Computed properties of Hg3Ga3SbAs2Te3 (Cm)

This crystal was derived from HgGaSbTe (R3m; itself a constructed crystal) by replacing 66.7% of the Sb by As in an ordered pattern.

The geometry is from r2SCAN (our DFT code, 500 eV cutoff) under symmetry constraints. Values from PBEsol (our DFT code) and the machine-learned potential MACE-MPA-0 follow a separate relaxation.

Computing times, on virtual CPUs of a shared AMD EPYC server
Method | k-points | One run
r2SCAN (our DFT code) | 5×5×5 | 3.6 min on 2 CPUs
r2SCAN (VASP) | 5×5×5 | not given
PBEsol (our DFT code) | 5×5×5 | 3.6 min on 1 CPU
mBEEF (VASP) | 5×5×5 | not given
r2SCAN+SOC (our DFT code) | 5×5×5 | 2.8 min on 6 CPUs
HISS+SOC (our DFT code) | 5×5×5 | 12 min on 16 CPUs
HSE06 (our DFT code) | 5×5×5 | 2.2 min on 12 CPUs
MACE-MPA-0 | n/a | under 1 s on 1 CPU
One run is the wall time to compute the 12-atom cell from scratch, at fixed geometry with those k-points, plus any analysis of its bands, orbitals and charges, which differs between methods.

The density of states is a broadened average over interpolated bands, and can be 20% or more from the value at the Fermi level itself.

The crystal is monoclinic, Cm (No. 8), with a = 7.465 Å, b = 12.939 Å, c = 7.755 Å, β = 108.6°. Its sites are Ga 2a (0.165, 0, 0.529), 4b (0.185, 0.3251, 0.529); As 4b (0.043, 0.1661, 0.626); Sb 2a (0.547, 0, 0.635); Te 4b (0.052, 0.3303, 0.169), 2a (0.061, 0, 0.169); Hg 4b (0.155, 0.1680, 0.976), 2a (0.669, 0, 0.004).

At 0 K, MACE-MPA-0 finds no imaginary vibration at the zone centre.

Property | r2SCAN | PBEsol | MACE-MPA-0
Formation energy (eV/atom) | −0.218 | −0.138 | −0.171
Volume per atom (Å³) | 29.59 | 29.12 | 31.01
Bulk modulus (GPa) | n/a | n/a | 41
Density of states within 0.4 eV of E_F (states/eV per atom) | 0.06 | 0.09 | n/a

It has no band gap in r2SCAN. It has none in HSE06 either.